Relaxed crystal structures

CaZn2Se3 (Cc), relaxed in r2SCAN:
{"group": "Cc", "cell": {"a": 7.22, "b": 12.977, "c": 7.067, "beta": 107.71}, "sites": [["Ca", "4a", 0, 0.0921, 0], ["Zn", "4a", -0.0027, 0.2581, 0.4806], ["Zn", "4a", 0.0088, 0.4183, -0.0199], ["Se", "4a", 0.3619, 0.3981, 0.0839], ["Se", "4a", 0.3564, 0.2244, 0.6124], ["Se", "4a", 0.4118, 0.0798, 0.1144]]}

MgCd2Se3 (Cc), relaxed in r2SCAN:
{"group": "Cc", "cell": {"a": 7.431, "b": 12.872, "c": 7.437, "beta": 109.49}, "sites": [["Mg", "4a", 0, 0.0823, 0], ["Cd", "4a", 0.0004, 0.2481, 0.5016], ["Cd", "4a", 0.0019, 0.4166, 0.0013], ["Se", "4a", 0.3811, 0.4213, 0.1327], ["Se", "4a", 0.379, 0.2545, 0.623], ["Se", "4a", 0.3675, 0.084, 0.1226]]}

CaCd2Se3 (Cc), relaxed in r2SCAN:
{"group": "Cc", "cell": {"a": 7.657, "b": 13.415, "c": 7.631, "beta": 108.97}, "sites": [["Ca", "4a", 0, 0.0891, 0], ["Cd", "4a", 0.0015, 0.254, 0.5002], ["Cd", "4a", 0.006, 0.4186, 0], ["Se", "4a", 0.3713, 0.4098, 0.1102], ["Se", "4a", 0.37, 0.2376, 0.6299], ["Se", "4a", 0.3919, 0.0821, 0.1303]]}

ZnTe (F-43m), relaxed in SCAN:
{"group": "F-43m", "cell": {"a": 6.089}, "sites": [["Zn", "4a", 0, 0, 0], ["Te", "4c", 0.25, 0.25, 0.25]]}
